Relaxed point defects in Rb2GaAlSn4 (Cc)

Each is one defect in a periodic cell, named by the atoms that it adds and removes. Nearby atoms may have rearranged, and its site needn't be the most stable one. Unless it was free, the lattice is the bulk crystal's, which may come from another functional.

Ga in place of one Sn atom (Al8Ga9Rb16Sn31, charge +1), relaxed in r2SCAN:
64
Lattice="-4.6578 0 -11.4314 9.2601 -9.2712 -0.0038 -9.2601 -9.2712 0.0038" pbc="T T T"
Al -3.4 -3.443 -11.407
Sn -10.615 -7.432 -10.302
Sn -1.147 -13.537 -10.171
Sn -5.965 -11.963 -10.204
Sn 3.554 -9.011 -10.165
Sn -1.341 -7.396 -10.172
Sn -5.979 -2.775 -10.156
Sn -5.769 -8.903 -10.105
Sn -1.09 -4.343 -10.073
Rb -4.175 -14.915 -9.054
Rb -8.778 -10.255 -8.985
Rb -4.116 -5.621 -8.92
Rb 0.647 -10.144 -8.794
Rb -3.257 -10.976 -8.457
Rb -7.999 -6.456 -8.351
Rb 1.378 -6.404 -8.43
Rb -3.375 -1.931 -8.222
Sn -2.027 -17.321 -7.274
Sn -0.47 -12.881 -7.186
Sn -6.611 -12.682 -7.203
Sn 2.571 -12.684 -7.181
Sn -2.003 -8.028 -7.164
Sn 4.21 -8.294 -7.139
Sn -5.075 -8.232 -7.095
Sn -0.375 -3.658 -7.125
Ga -1.336 -15.033 -5.866
Al -5.793 -15.089 -5.785
Ga -5.913 -10.455 -5.822
Ga 3.394 -10.49 -5.77
Al -1.163 -10.444 -5.805
Al -5.79 -5.771 -5.797
Ga -1.225 -5.831 -5.801
Al -1.171 -1.259 -5.838
Sn -8.144 -9.45 -4.675
Sn 0.944 -15.723 -4.516
Sn -3.651 -11.199 -4.475
Sn 1.007 -6.596 -4.498
Sn -3.484 -14.235 -4.388
Sn 1.24 -9.628 -4.407
Sn -3.37 -4.996 -4.413
Sn -3.618 -2.008 -4.449
Rb -2.013 -17.469 -3.516
Rb -6.634 -12.755 -3.307
Rb -1.7 -8.359 -3.132
Rb 2.971 -13.062 -3.033
Rb -0.936 -12.228 -2.774
Rb -5.602 -7.732 -2.837
Rb 3.564 -7.323 -2.468
Rb -0.949 -2.402 -2.287
Sn 0.333 -15.196 -1.528
Sn 4.905 -10.479 -1.489
Sn 0.288 -5.773 -1.495
Sn -2.729 -5.608 -1.452
Sn -2.66 -14.969 -1.364
Sn -4.226 -10.548 -1.441
Sn 1.869 -10.266 -1.423
Ga -6.985 -10.422 -0.91
Ga -8.232 -8.272 -0.293
Ga -3.543 -12.796 -0.075
Al 1.138 -12.713 -0.096
Ga 5.676 -12.724 -0.097
Al -3.429 -8.071 -0.11
Ga 1.029 -8.057 -0.096
Al 5.856 -8.139 -0.091

Ga in place of one Sn atom (Al8Ga9Rb16Sn31, charge +3), relaxed in r2SCAN:
64
Lattice="-4.6578 0 -11.4314 9.2601 -9.2712 -0.0038 -9.2601 -9.2712 0.0038" pbc="T T T"
Ga -10.567 -8.05 -10.549
Sn -1.066 -12.885 -10.197
Sn -5.974 -11.989 -10.187
Sn 3.513 -9.041 -10.168
Sn -5.765 -8.93 -10.153
Sn -5.971 -2.756 -10.154
Sn -1.326 -7.411 -10.1
Sn -1.117 -4.344 -10.094
Rb 1.684 -6.096 -8.9
Rb -4.139 -5.628 -8.931
Rb -3.707 -14.821 -8.836
Rb -8.629 -10.216 -8.797
Rb -8.156 -6.304 -8.67
Rb -3.388 -10.991 -8.285
Rb -3.333 -1.945 -8.261
Rb 0.9 -9.74 -8.248
Sn -2.003 -17.421 -7.251
Sn -0.441 -12.755 -7.194
Sn 2.58 -12.688 -7.196
Sn 4.224 -8.285 -7.154
Sn -6.614 -12.676 -7.14
Sn -5.18 -8.226 -7.137
Sn -2.1 -8.026 -7.141
Sn -0.361 -3.696 -7.122
Ga -1.317 -15.054 -5.909
Al -1.225 -10.452 -5.756
Ga 3.373 -10.466 -5.766
Ga -5.933 -10.427 -5.781
Al 3.423 -5.878 -5.843
Al -5.862 -5.807 -5.845
Ga -1.242 -5.845 -5.822
Al -1.158 -1.284 -5.781
Sn -3.684 -11.256 -4.495
Sn 0.979 -6.654 -4.542
Sn -8.317 -6.521 -4.513
Sn -3.424 -5.001 -4.48
Sn -3.651 -2.005 -4.475
Sn -3.488 -14.3 -4.421
Sn -8.113 -9.56 -4.439
Sn 1.198 -9.644 -4.386
Rb -1.963 -17.553 -3.374
Rb -6.613 -12.91 -3.383
Rb -1.793 -8.344 -3.252
Rb 2.895 -13.03 -3.113
Rb -0.939 -12.262 -2.792
Rb -5.557 -7.643 -2.845
Rb 3.568 -7.356 -2.491
Rb -1.001 -2.694 -2.471
Sn -4.22 -10.606 -1.504
Sn 4.855 -10.504 -1.467
Sn 0.277 -5.867 -1.508
Sn -2.761 -5.687 -1.474
Sn 0.375 -15.126 -1.446
Sn 1.83 -10.246 -1.42
Sn -2.665 -15.003 -1.319
Sn -7.153 -10.385 -1.19
Al -3.412 -8.198 -0.171
Ga 0.979 -17.436 -0.122
Ga -3.56 -12.793 -0.076
Al 1.098 -12.622 -0.074
Ga 1.061 -8.053 -0.063
Ga -3.471 -3.467 -0.137
Al 5.779 -8.231 -0.044
Al 1.201 -3.525 -0.019

Ga in place of one Sn atom (Al8Ga9Rb16Sn31, charge +2, atomic moments summing to 0.5 μB), loosely relaxed in r2SCAN:
64
Lattice="-4.6578 0 -11.4314 9.2601 -9.2712 -0.0038 -9.2601 -9.2712 0.0038" pbc="T T T"
Ga -10.587 -7.98 -10.379
Sn -1.076 -12.909 -10.193
Sn -5.975 -11.997 -10.193
Sn 3.549 -9 -10.181
Sn -5.759 -8.933 -10.157
Sn -5.964 -2.732 -10.157
Sn -1.319 -7.406 -10.116
Sn -1.117 -4.333 -10.105
Rb 1.669 -6.097 -8.9
Rb -4.114 -5.607 -8.912
Rb -3.74 -14.826 -8.843
Rb -8.577 -10.197 -8.735
Rb -8.09 -6.289 -8.665
Rb -3.394 -11.012 -8.282
Rb 0.904 -9.774 -8.298
Rb -3.315 -1.915 -8.297
Sn -1.994 -17.419 -7.277
Sn -0.43 -12.769 -7.196
Sn 2.595 -12.681 -7.195
Sn 4.225 -8.289 -7.171
Sn -2.09 -8.032 -7.155
Sn -6.613 -12.687 -7.137
Sn -5.167 -8.238 -7.15
Sn -0.375 -3.697 -7.131
Ga -1.312 -15.07 -5.931
Al -1.219 -10.452 -5.761
Ga 3.38 -10.464 -5.772
Ga -5.936 -10.424 -5.783
Al 3.433 -5.888 -5.838
Al -5.858 -5.823 -5.845
Ga -1.253 -5.849 -5.822
Al -1.165 -1.287 -5.784
Sn -3.69 -11.242 -4.481
Sn 0.973 -6.654 -4.541
Sn -8.319 -6.549 -4.538
Sn -3.431 -5.02 -4.455
Sn -3.653 -2.029 -4.488
Sn -3.481 -14.291 -4.438
Sn -8.114 -9.584 -4.416
Sn 1.201 -9.65 -4.391
Rb -1.986 -17.542 -3.427
Rb -6.61 -12.912 -3.372
Rb -1.784 -8.355 -3.205
Rb 2.875 -13.026 -3.138
Rb -0.957 -12.243 -2.772
Rb -5.587 -7.613 -2.79
Rb 3.563 -7.364 -2.497
Rb -1.018 -2.728 -2.491
Sn 0.348 -15.156 -1.486
Sn -4.253 -10.593 -1.498
Sn 4.865 -10.515 -1.487
Sn 0.279 -5.868 -1.497
Sn -2.676 -14.997 -1.354
Sn 1.839 -10.262 -1.413
Sn -2.765 -5.696 -1.43
Sn -7.209 -10.359 -1.228
Ga 1.068 -17.377 -0.088
Ga -3.566 -12.791 -0.089
Al 1.094 -12.66 -0.091
Al -3.473 -8.205 -0.116
Al 5.801 -8.227 -0.069
Ga 1.066 -8.065 -0.064
Ga -3.474 -3.451 -0.126
Al 1.194 -3.513 -0.035

Al in place of one Rb atom (Al9Ga8Rb15Sn32, charge +2), loosely relaxed in r2SCAN:
64
Lattice="-4.6578 0 -11.4314 9.2601 -9.2712 -0.0038 -9.2601 -9.2712 0.0038" pbc="T T T"
Al -7.935 -8.095 -11.423
Sn -5.956 -12.081 -10.156
Sn -5.656 -9.05 -10.203
Sn 3.452 -8.995 -10.154
Sn -1.353 -7.403 -10.151
Sn -5.986 -2.693 -10.234
Sn -0.991 -13.451 -10.13
Sn -1.187 -4.357 -10.107
Sn -9.736 -7.007 -9.529
Rb -4.502 -5.756 -9.247
Rb -3.846 -14.84 -8.8
Rb 1.555 -6.161 -8.814
Rb -3.105 -10.889 -8.678
Rb -8.433 -10.048 -8.568
Rb 0.794 -9.948 -8.437
Rb -3.268 -1.845 -8.419
Sn 2.6 -12.793 -7.341
Sn -5.109 -8.361 -7.253
Al -8.249 -6.055 -7.319
Sn -0.48 -12.894 -7.221
Sn -6.59 -12.709 -7.155
Sn 4.167 -8.31 -7.198
Sn -2.08 -8.005 -7.185
Sn -0.375 -3.665 -7.187
Sn -2.035 -17.39 -7.137
Al -5.808 -5.997 -5.937
Ga -1.265 -5.81 -5.869
Ga -1.312 -15.135 -5.814
Ga -5.876 -10.476 -5.808
Al -1.239 -10.515 -5.756
Ga 3.331 -10.499 -5.834
Al 3.446 -5.891 -5.845
Al -1.177 -1.304 -5.788
Sn 0.961 -6.653 -4.571
Sn -3.673 -11.264 -4.49
Sn -8.259 -6.741 -4.526
Sn -3.449 -5.04 -4.45
Sn -3.686 -2.047 -4.545
Sn -3.438 -14.262 -4.371
Sn -8.04 -9.694 -4.372
Sn 1.159 -9.667 -4.409
Rb 2.643 -12.954 -3.497
Rb -1.946 -17.583 -3.364
Rb -1.95 -8.264 -3.379
Rb -6.498 -12.963 -3.306
Rb 3.587 -7.461 -2.615
Rb -1.013 -2.836 -2.617
Rb -1.102 -11.974 -2.448
Rb -5.733 -7.21 -2.236
Sn 4.914 -10.573 -1.594
Sn 0.346 -5.92 -1.582
Sn 0.222 -15.098 -1.492
Sn 1.949 -10.347 -1.452
Sn -2.783 -14.941 -1.361
Sn -4.313 -10.448 -1.421
Sn -7.279 -10.325 -1.368
Sn -2.64 -5.672 -1.36
Ga 0.746 -17.481 -0.341
Ga 5.742 -12.698 -0.159
Ga 1.119 -8.155 -0.159
Al 1.226 -12.792 -0.111
Al 5.746 -8.233 -0.106
Al 1.176 -3.495 -0.102
Ga -3.633 -12.717 -0.039

Sn in place of one Rb atom (Al8Ga8Rb15Sn33, charge +1), relaxed in r2SCAN:
64
Lattice="-4.6578 0 -11.4314 9.2601 -9.2712 -0.0038 -9.2601 -9.2712 0.0038" pbc="T T T"
Sn -1.114 -13.681 -10.242
Sn -1.357 -7.319 -10.175
Sn -1.12 -4.264 -10.183
Sn -5.897 -12.011 -10.084
Sn 3.331 -8.984 -10.097
Sn -5.732 -8.944 -10.147
Sn -10.664 -7.409 -10.135
Sn -6.07 -2.751 -10.145
Rb -2.583 -10.586 -9.269
Rb -8.608 -10.14 -8.756
Rb 1.475 -6.255 -8.665
Rb -3.179 -1.533 -8.717
Rb -3.945 -5.404 -8.638
Rb -7.873 -6.371 -8.483
Rb -3.752 -14.352 -8.272
Sn 1.341 -10.071 -7.729
Sn -0.419 -12.837 -7.315
Sn 2.649 -12.688 -7.215
Sn -5.01 -8.362 -7.239
Sn 4.213 -8.177 -7.188
Sn -1.965 -8.011 -7.209
Sn -0.487 -3.641 -7.19
Sn -1.979 -17.284 -7.137
Sn -6.718 -12.664 -7.133
Al -1.221 -10.469 -5.951
Ga -1.244 -15.023 -5.768
Ga -5.937 -10.436 -5.819
Ga 3.397 -10.348 -5.766
Al 3.346 -5.854 -5.78
Ga -1.311 -5.787 -5.818
Al -1.22 -1.254 -5.81
Al -5.813 -6.037 -5.731
Sn -3.7 -11.274 -4.571
Sn -8.325 -6.66 -4.465
Sn 0.897 -6.601 -4.509
Sn -3.685 -2.038 -4.501
Sn -3.485 -14.288 -4.377
Sn -8.106 -9.657 -4.38
Sn 1.126 -9.6 -4.429
Sn -3.491 -5.047 -4.378
Rb 2.625 -12.943 -3.408
Rb -1.977 -8.323 -3.366
Rb -1.946 -17.601 -3.278
Rb -6.525 -12.937 -3.282
Rb -1.078 -12.147 -2.647
Rb 3.553 -7.461 -2.586
Rb -1.085 -2.801 -2.556
Rb -5.752 -7.395 -2.429
Sn 0.211 -15.221 -1.47
Sn 4.829 -10.568 -1.512
Sn -4.354 -10.53 -1.497
Sn 0.248 -5.899 -1.522
Sn -7.397 -10.326 -1.355
Sn 1.82 -10.34 -1.432
Sn -2.74 -5.691 -1.38
Sn -2.783 -14.974 -1.328
Al 1.111 -12.91 -0.1
Ga 5.653 -12.752 -0.119
Ga -3.523 -12.702 -0.06
Al -3.473 -8.159 -0.082
Ga 1.045 -8.074 -0.121
Al 1.13 -3.537 -0.105
Ga 0.968 -17.403 -0.034
Al 5.667 -8.244 -0.031

Sn in place of one Rb atom (Al8Ga8Rb15Sn33, charge -1), relaxed in r2SCAN:
64
Lattice="-4.6578 0 -11.4314 9.2601 -9.2712 -0.0038 -9.2601 -9.2712 0.0038" pbc="T T T"
Al -8.003 -7.93 -11.332
Sn -5.984 -11.984 -10.169
Sn -1.322 -7.337 -10.206
Sn -5.972 -2.676 -10.239
Sn -1.081 -13.54 -10.116
Sn -5.699 -8.95 -10.107
Sn 3.531 -8.915 -10.128
Sn -1.119 -4.266 -10.107
Sn -10.451 -7.267 -10.017
Rb -4.177 -5.636 -9.055
Rb -4.078 -14.859 -8.896
Rb 0.543 -10.205 -8.913
Rb -8.597 -10.078 -8.679
Sn -7.752 -6.38 -8.482
Rb -3.292 -11.08 -8.357
Rb 1.327 -6.42 -8.371
Rb -3.316 -1.819 -8.357
Sn 2.578 -12.816 -7.376
Sn -0.419 -12.999 -7.212
Sn -6.635 -12.693 -7.18
Sn -5.102 -8.295 -7.165
Sn -2.007 -8.04 -7.229
Sn -2.058 -17.331 -7.143
Sn 4.166 -8.298 -7.122
Sn -0.42 -3.636 -7.134
Ga 3.307 -10.521 -5.867
Al -5.892 -5.933 -5.942
Ga -1.294 -15.107 -5.821
Ga -5.897 -10.466 -5.802
Al -1.135 -10.486 -5.815
Al 3.477 -5.85 -5.786
Ga -1.299 -5.82 -5.822
Al -1.187 -1.232 -5.774
Sn -8.278 -6.671 -4.635
Sn -3.638 -11.204 -4.487
Sn 0.963 -6.596 -4.506
Sn -3.689 -1.987 -4.526
Sn -3.432 -14.25 -4.376
Sn -8.066 -9.652 -4.395
Sn 1.194 -9.646 -4.418
Sn -3.485 -5.018 -4.443
Rb 2.699 -12.953 -3.408
Rb -1.859 -17.543 -3.296
Rb -6.478 -12.908 -3.279
Rb -1.83 -8.3 -3.208
Rb -1.01 -12.12 -2.617
Rb 3.607 -7.434 -2.597
Rb -1.048 -2.791 -2.588
Rb -5.647 -7.39 -2.539
Sn 0.345 -15.148 -1.487
Sn 4.906 -10.498 -1.533
Sn 0.33 -5.845 -1.51
Sn -4.293 -10.439 -1.426
Sn -7.318 -10.265 -1.352
Sn 1.906 -10.311 -1.403
Sn -2.689 -14.911 -1.337
Sn -2.686 -5.615 -1.329
Al 1.178 -12.756 -0.085
Ga -3.58 -12.697 -0.068
Ga 5.67 -12.682 -0.116
Ga 1.085 -8.093 -0.113
Al 5.82 -8.087 -0.087
Al 1.196 -3.437 -0.094
Ga 1.124 -17.332 -0.039

Sn in place of one Al atom (Al17Ga18Rb36Sn73, charge +1), relaxed in r2SCAN:
144
Lattice="13.8624 0 -11.4391 0.0277 -13.9068 11.4333 -0.0277 -13.9068 -11.4333" pbc="T T T"
Sn 12.754 -13.569 -21.548
Sn 13.464 -12.901 -18.551
Ga 12.586 -15.086 -17.259
Al 12.719 -10.467 -17.246
Sn 10.207 -11.21 -15.932
Sn 10.448 -14.24 -15.833
Rb 11.985 -17.563 -14.756
Rb 7.382 -12.925 -14.725
Rb 12.021 -8.29 -14.725
Rb 12.862 -12.094 -14.075
Rb 12.862 -21.345 -14.032
Rb 8.225 -16.714 -14.03
Sn 9.549 -19.776 -12.931
Sn 4.923 -15.135 -12.926
Sn 9.553 -10.493 -12.94
Sn 11.141 -14.913 -12.842
Sn 6.536 -10.273 -12.831
Sn 11.161 -5.637 -12.836
Ga 10.271 -12.726 -11.553
Ga 10.293 -21.995 -11.524
Ga 5.666 -17.362 -11.526
Al 10.434 -17.357 -11.521
Al 5.808 -12.713 -11.52
Al 10.432 -8.075 -11.523
Sn 12.551 -21.233 -10.21
Sn 7.92 -16.6 -10.207
Sn 3.29 -11.962 -10.211
Sn 12.47 -11.928 -10.16
Sn 7.919 -7.323 -10.211
Sn 12.549 -2.693 -10.215
Sn 8.152 -22.834 -10.11
Sn 3.524 -18.205 -10.113
Sn 12.779 -18.2 -10.103
Sn 8.15 -13.569 -10.108
Sn 3.524 -8.93 -10.113
Sn 12.778 -8.915 -10.101
Sn 8.157 -4.297 -10.112
Rb 9.738 -19.516 -8.984
Rb 5.102 -14.883 -8.992
Rb 9.71 -10.224 -8.969
Rb 10.567 -24.997 -8.339
Rb 5.939 -20.369 -8.323
Rb 1.307 -15.728 -8.335
Rb 10.562 -15.731 -8.319
Rb 5.94 -11.094 -8.33
Rb 10.568 -6.462 -8.324
Sn 11.883 -21.954 -7.222
Sn 7.255 -17.321 -7.215
Sn 2.628 -12.687 -7.225
Sn 11.874 -12.689 -7.178
Sn 7.257 -8.047 -7.214
Sn 11.894 -3.415 -7.222
Sn 8.862 -22.171 -7.113
Sn 4.232 -17.542 -7.114
Sn 13.491 -17.542 -7.107
Sn 8.854 -12.9 -7.107
Sn 4.236 -8.265 -7.115
Sn 13.495 -8.266 -7.111
Sn 8.876 -3.634 -7.109
Ga 7.981 -24.355 -5.823
Ga 3.356 -19.725 -5.813
Al 8.133 -19.74 -5.796
Ga 12.612 -19.726 -5.818
Al 3.512 -15.107 -5.808
Ga 7.983 -15.09 -5.817
Al 12.76 -15.114 -5.784
Ga 3.363 -10.453 -5.832
Al 8.13 -10.463 -5.794
Ga 12.618 -10.446 -5.806
Al 3.506 -5.831 -5.8
Ga 7.985 -5.814 -5.817
Al 12.757 -5.837 -5.797
Al 8.134 -1.203 -5.793
Sn 5.613 -20.484 -4.491
Sn 0.988 -15.864 -4.521
Sn 10.238 -15.85 -4.488
Sn 5.613 -11.213 -4.494
Sn 0.983 -6.566 -4.49
Sn 10.237 -6.589 -4.495
Sn 5.611 -1.944 -4.485
Sn 5.853 -23.509 -4.388
Sn 1.216 -18.884 -4.387
Sn 10.478 -18.876 -4.395
Sn 5.846 -14.238 -4.393
Sn 1.213 -9.591 -4.443
Sn 10.478 -9.607 -4.39
Sn 5.848 -4.969 -4.394
Rb 2.791 -22.199 -3.275
Rb 7.414 -17.565 -3.292
Rb 2.757 -12.911 -3.341
Rb 12.052 -12.931 -3.276
Rb 7.413 -8.288 -3.289
Rb 2.788 -3.658 -3.281
Rb 3.628 -25.981 -2.589
Rb 8.256 -21.342 -2.597
Rb 3.63 -16.72 -2.61
Rb 12.886 -16.705 -2.592
Rb 8.269 -12.082 -2.614
Rb 3.658 -7.387 -2.603
Sn 0.318 -24.405 -1.491
Sn 4.954 -19.771 -1.497
Sn 0.277 -15.232 -1.541
Sn 9.577 -15.136 -1.498
Sn 4.962 -10.488 -1.512
Sn 1.96 -10.178 -1.474
Sn 0.312 -5.858 -1.495
Sn 1.938 -19.549 -1.393
Sn 6.559 -14.908 -1.406
Sn 11.19 -10.271 -1.397
Sn 6.563 -5.639 -1.397
Sn 1.931 -1.002 -1.393
Ga 1.059 -26.629 -0.09
Al 1.204 -21.986 -0.082
Ga 5.694 -21.996 -0.094
Ga 1.077 -17.383 -0.06
Al 5.844 -17.351 -0.089
Ga 10.32 -17.36 -0.097
Sn 1.22 -12.715 -0.085
Ga 5.711 -12.706 -0.118
Al 10.465 -12.716 -0.092
Ga 1.05 -8.066 -0.075
Al 5.836 -8.075 -0.082
Al 1.205 -3.445 -0.084
Sn 3.33 -16.62 1.237
Sn 7.952 -11.956 1.217
Sn 3.319 -7.33 1.229
Sn 3.658 -13.609 1.386
Rb 0.507 -24.153 2.449
Rb 5.138 -19.517 2.447
Rb 9.765 -14.876 2.445
Rb 0.526 -14.882 2.497
Rb 5.142 -10.243 2.464
Rb 0.515 -5.595 2.471
Rb 1.333 -20.37 3.112
Rb 5.971 -15.772 3.151
Rb 1.312 -11.131 3.171
Sn 2.654 -17.325 4.223
Sn 7.294 -12.689 4.213
Sn 2.653 -8.053 4.219
Sn 4.279 -12.897 4.371
Ga 3.381 -15.095 5.624
Al 3.531 -10.457 5.652
Sn 1.247 -14.24 7.047
Sn 1.01 -11.211 6.96
